Relaxed structures: R3m MoS2(0001) on Pm-3m LaAlO3(110)

10 cells of MoS2(0001) on 4 of LaAlO3(110), with [10-10] along [1-10]; the film is strained by −3.0% and −5.0% in the plane and +2.4% along its normal. The learned potential PET-MAD placed the film on the substrate, for up to three pairs of terminations. DFT then relaxed up to 6 Å on each side of the interface, with the rest of the substrate held and the rest of the film rigid, and the same atoms of each slab alone.

The interface (28 Al, 28 La, 40 Mo, 84 O and 80 S atoms), relaxed in r2SCAN+rVV10:
260
Lattice="0 5.3384 0 -15.0994 0 0 0 0 56" pbc="T T F"
O -13.211 4.324 6.754
O -9.436 4.324 6.754
O -5.662 4.324 6.754
O -1.887 4.324 6.754
O -11.324 2.528 7.655
O -7.549 2.528 7.655
O -3.774 2.528 7.655
O 0.001 2.528 7.655
La -11.324 5.275 7.719
La -7.549 5.275 7.719
La -3.774 5.275 7.719
La 0.001 5.275 7.719
Al -13.21 2.824 7.828
Al -9.435 2.824 7.828
Al -5.661 2.824 7.828
Al -1.886 2.824 7.828
O -13.21 1.278 8.963
O -9.435 1.278 8.963
O -5.661 1.278 8.963
O -1.886 1.278 8.963
O -13.212 3.895 9.28
O -9.437 3.895 9.28
O -5.662 3.895 9.28
O -1.887 3.895 9.28
Al -13.211 0.003 10.438
O -11.324 0.019 10.439
Al -9.436 0.003 10.438
O -7.549 0.019 10.439
Al -5.661 0.003 10.438
O -3.775 0.019 10.439
Al -1.887 0.003 10.438
O 0 0.019 10.439
La -11.326 2.647 10.464
La -7.551 2.647 10.464
La -3.777 2.647 10.464
La -0.002 2.647 10.464
O -13.211 1.38 11.732
O -9.436 1.38 11.732
O -5.662 1.38 11.732
O -1.887 1.38 11.732
O -13.21 4.064 11.847
O -9.435 4.064 11.847
O -5.66 4.064 11.847
O -1.885 4.064 11.847
La -11.325 0 13.115
La -7.55 0 13.115
La -3.775 0 13.115
La 0 0 13.115
Al -13.212 2.669 13.115
O -11.325 2.669 13.115
Al -9.437 2.669 13.115
O -7.55 2.669 13.115
Al -5.662 2.669 13.115
O -3.775 2.669 13.115
Al -1.887 2.669 13.115
O 0 2.669 13.115
O -13.212 1.335 14.449
O -9.437 1.335 14.449
O -5.662 1.335 14.449
O -1.887 1.335 14.449
O -13.212 4.004 14.449
O -9.437 4.004 14.449
O -5.662 4.004 14.449
O -1.887 4.004 14.449
Al -13.212 0 15.784
O -11.325 0 15.784
Al -9.437 0 15.784
O -7.55 0 15.784
Al -5.662 0 15.784
O -3.775 0 15.784
Al -1.887 0 15.784
O 0 0 15.784
La -11.325 2.669 15.784
La -7.55 2.669 15.784
La -3.775 2.669 15.784
La 0 2.669 15.784
O -13.212 1.335 17.119
O -9.437 1.335 17.119
O -5.662 1.335 17.119
O -1.887 1.335 17.119
O -13.212 4.004 17.119
O -9.437 4.004 17.119
O -5.662 4.004 17.119
O -1.887 4.004 17.119
La -11.325 0 18.453
La -7.55 0 18.453
La -3.775 0 18.453
La 0 0 18.453
Al -13.212 2.669 18.453
O -11.325 2.669 18.453
Al -9.437 2.669 18.453
O -7.55 2.669 18.453
Al -5.662 2.669 18.453
O -3.775 2.669 18.453
Al -1.887 2.669 18.453
O 0 2.669 18.453
O -13.212 4.076 19.723
O -9.438 4.076 19.722
O -5.663 4.075 19.72
O -1.886 4.076 19.721
O -13.211 1.394 19.861
O -9.439 1.394 19.859
O -5.663 1.394 19.854
O -1.886 1.394 19.857
Al -13.212 0.001 21.145
Al -9.436 0.003 21.142
O -7.548 0.03 21.142
Al -5.662 0.005 21.139
O -3.776 0.03 21.139
Al -1.889 0.004 21.141
La -11.323 2.648 21.114
La -0.002 2.649 21.112
La -7.547 2.651 21.108
La -3.776 2.651 21.107
O -11.324 0.027 21.154
O -0.001 0.028 21.151
O -13.214 3.881 22.286
O -9.43 3.882 22.283
O -5.661 3.885 22.279
O -1.893 3.883 22.281
O -13.214 1.26 22.645
O -9.429 1.265 22.64
O -5.66 1.274 22.632
O -1.896 1.269 22.636
Al -13.213 2.817 23.734
Al -9.434 2.824 23.734
Al -5.661 2.835 23.735
Al -1.891 2.829 23.734
O -11.32 2.531 23.894
O -7.543 2.539 23.916
O -3.779 2.543 23.922
O -0.007 2.533 23.9
La -11.325 5.299 23.899
La -7.55 5.316 23.887
La -3.775 5.32 23.885
La 0.001 5.304 23.895
O -13.21 4.28 24.817
O -9.443 4.3 24.806
O -5.664 4.337 24.789
O -1.882 4.316 24.799
S -7.049 0.508 27.341
S -4.023 0.503 27.339
S -1 0.524 27.348
S -13.084 0.543 27.357
S -10.07 0.533 27.351
S -5.534 3.143 27.366
S -14.601 3.179 27.357
S -11.572 3.184 27.355
S -8.548 3.162 27.361
S -2.522 3.154 27.364
Mo -8.559 4.945 28.938
Mo -5.536 4.932 28.933
Mo -2.512 4.939 28.936
Mo -14.592 4.957 28.943
Mo -11.577 4.961 28.945
Mo -13.085 2.301 28.961
Mo -10.066 2.293 28.962
Mo -7.046 2.273 28.966
Mo -4.025 2.269 28.966
Mo -1.005 2.287 28.963
S -13.085 0.518 30.545
S -10.063 0.51 30.543
S -7.044 0.49 30.539
S -4.026 0.486 30.538
S -1.008 0.503 30.542
S -14.596 3.193 30.556
S -11.574 3.196 30.555
S -8.554 3.184 30.555
S -5.535 3.174 30.556
S -2.517 3.18 30.556
S -14.596 1.429 33.696
S -11.576 1.429 33.696
S -8.556 1.429 33.696
S -5.536 1.429 33.696
S -2.517 1.429 33.696
S -13.086 4.099 33.696
S -10.066 4.099 33.696
S -7.046 4.099 33.696
S -4.026 4.099 33.696
S -1.006 4.099 33.696
Mo -13.086 0.532 35.29
Mo -10.066 0.532 35.29
Mo -7.046 0.532 35.29
Mo -4.027 0.532 35.29
Mo -1.007 0.532 35.29
Mo -14.596 3.202 35.29
Mo -11.576 3.202 35.29
Mo -8.556 3.202 35.29
Mo -5.536 3.202 35.29
Mo -2.517 3.202 35.29
S -14.596 1.43 36.885
S -11.576 1.43 36.885
S -8.556 1.43 36.885
S -5.536 1.43 36.885
S -2.516 1.43 36.885
S -13.086 4.099 36.885
S -10.066 4.099 36.885
S -7.046 4.099 36.885
S -4.026 4.099 36.885
S -1.006 4.099 36.885
S -13.086 2.319 40.047
S -10.066 2.319 40.047
S -7.046 2.319 40.047
S -4.026 2.319 40.047
S -1.006 2.319 40.047
S -14.596 4.988 40.047
S -11.576 4.988 40.047
S -8.556 4.988 40.047
S -5.536 4.988 40.047
S -2.517 4.988 40.047
Mo -14.596 1.422 41.641
Mo -11.576 1.422 41.641
Mo -8.556 1.422 41.641
Mo -5.536 1.422 41.641
Mo -2.517 1.422 41.641
Mo -13.086 4.091 41.641
Mo -10.066 4.091 41.641
Mo -7.046 4.091 41.641
Mo -4.027 4.091 41.641
Mo -1.007 4.091 41.641
S -13.086 2.319 43.236
S -10.066 2.319 43.236
S -7.046 2.319 43.236
S -4.026 2.319 43.236
S -1.006 2.319 43.236
S -14.596 4.989 43.236
S -11.576 4.989 43.236
S -8.556 4.989 43.236
S -5.536 4.989 43.236
S -2.516 4.989 43.236
S -13.091 0.582 46.273
S -10.071 0.582 46.273
S -7.051 0.582 46.273
S -4.031 0.582 46.273
S -1.011 0.582 46.273
S -14.601 3.251 46.273
S -11.581 3.251 46.273
S -8.561 3.251 46.273
S -5.541 3.251 46.273
S -2.521 3.251 46.273
Mo -13.092 2.352 47.867
Mo -10.072 2.352 47.867
Mo -7.052 2.352 47.867
Mo -4.032 2.352 47.867
Mo -1.012 2.352 47.867
Mo -14.601 5.021 47.867
Mo -11.582 5.021 47.867
Mo -8.562 5.021 47.867
Mo -5.542 5.021 47.867
Mo -2.522 5.021 47.867
S -13.091 0.58 49.464
S -10.071 0.58 49.464
S -7.051 0.58 49.464
S -4.031 0.58 49.464
S -1.011 0.58 49.464
S -14.601 3.249 49.464
S -11.581 3.249 49.464
S -8.561 3.249 49.464
S -5.541 3.249 49.464
S -2.521 3.249 49.464

The strained slab of R3m MoS2(0001) alone (40 Mo and 80 S atoms), relaxed in r2SCAN+rVV10:
120
Lattice="0 5.3384 0 -15.0994 0 0 0 0 35.84" pbc="T T F"
S -13.095 0.559 6.923
S -10.075 0.558 6.923
S -7.055 0.558 6.924
S -4.035 0.559 6.924
S -1.016 0.56 6.925
S -14.605 3.228 6.924
S -11.585 3.228 6.923
S -8.565 3.228 6.923
S -5.545 3.228 6.923
S -2.526 3.228 6.924
Mo -13.096 2.331 8.518
Mo -10.076 2.331 8.518
Mo -7.056 2.331 8.518
Mo -4.037 2.331 8.519
Mo -1.017 2.331 8.519
Mo -14.606 5.001 8.519
Mo -11.586 5.001 8.518
Mo -8.567 5 8.518
Mo -5.546 5.001 8.518
Mo -2.526 5.001 8.519
S -13.096 0.561 10.113
S -10.076 0.56 10.113
S -7.056 0.56 10.113
S -4.036 0.56 10.113
S -1.016 0.56 10.113
S -14.605 3.229 10.113
S -11.586 3.229 10.113
S -8.566 3.229 10.113
S -5.546 3.23 10.113
S -2.526 3.23 10.114
S -14.605 1.492 13.15
S -11.585 1.492 13.15
S -8.565 1.492 13.15
S -5.545 1.492 13.15
S -2.526 1.492 13.15
S -13.095 4.161 13.15
S -10.075 4.161 13.15
S -7.056 4.161 13.15
S -4.036 4.161 13.15
S -1.016 4.161 13.15
Mo -13.095 0.595 14.744
Mo -10.075 0.595 14.744
Mo -7.056 0.595 14.744
Mo -4.036 0.595 14.744
Mo -1.016 0.595 14.744
Mo -14.605 3.264 14.744
Mo -11.585 3.264 14.744
Mo -8.566 3.264 14.744
Mo -5.546 3.264 14.744
Mo -2.526 3.264 14.744
S -14.605 1.492 16.338
S -11.585 1.492 16.338
S -8.565 1.492 16.338
S -5.545 1.492 16.338
S -2.525 1.492 16.338
S -13.095 4.161 16.338
S -10.075 4.161 16.338
S -7.055 4.161 16.338
S -4.035 4.161 16.338
S -1.015 4.161 16.338
S -13.095 2.382 19.501
S -10.075 2.382 19.501
S -7.056 2.382 19.501
S -4.036 2.382 19.501
S -1.016 2.382 19.501
S -14.605 5.051 19.501
S -11.585 5.051 19.501
S -8.565 5.051 19.501
S -5.545 5.051 19.501
S -2.526 5.051 19.501
Mo -14.605 1.485 21.095
Mo -11.585 1.485 21.095
Mo -8.566 1.485 21.095
Mo -5.546 1.485 21.095
Mo -2.526 1.485 21.095
Mo -13.095 4.154 21.095
Mo -10.075 4.154 21.095
Mo -7.056 4.154 21.095
Mo -4.036 4.154 21.095
Mo -1.016 4.154 21.095
S -13.095 2.382 22.689
S -10.075 2.382 22.689
S -7.055 2.382 22.689
S -4.035 2.382 22.689
S -1.015 2.382 22.689
S -14.605 5.051 22.689
S -11.585 5.051 22.689
S -8.565 5.051 22.689
S -5.545 5.051 22.689
S -2.525 5.051 22.689
S -13.1 0.644 25.727
S -10.08 0.644 25.727
S -7.06 0.644 25.727
S -4.04 0.644 25.727
S -1.02 0.644 25.727
S -14.61 3.313 25.727
S -11.59 3.313 25.727
S -8.57 3.313 25.727
S -5.55 3.313 25.727
S -2.53 3.313 25.727
Mo -13.101 2.415 27.321
Mo -10.081 2.415 27.321
Mo -7.061 2.415 27.321
Mo -4.041 2.415 27.321
Mo -1.021 2.415 27.321
Mo -14.611 5.084 27.321
Mo -11.591 5.084 27.321
Mo -8.571 5.084 27.321
Mo -5.551 5.084 27.321
Mo -2.531 5.084 27.321
S -13.1 0.642 28.917
S -10.08 0.642 28.917
S -7.06 0.642 28.917
S -4.04 0.642 28.917
S -1.02 0.642 28.917
S -14.61 3.312 28.917
S -11.59 3.312 28.917
S -8.57 3.312 28.917
S -5.55 3.312 28.917
S -2.53 3.312 28.917
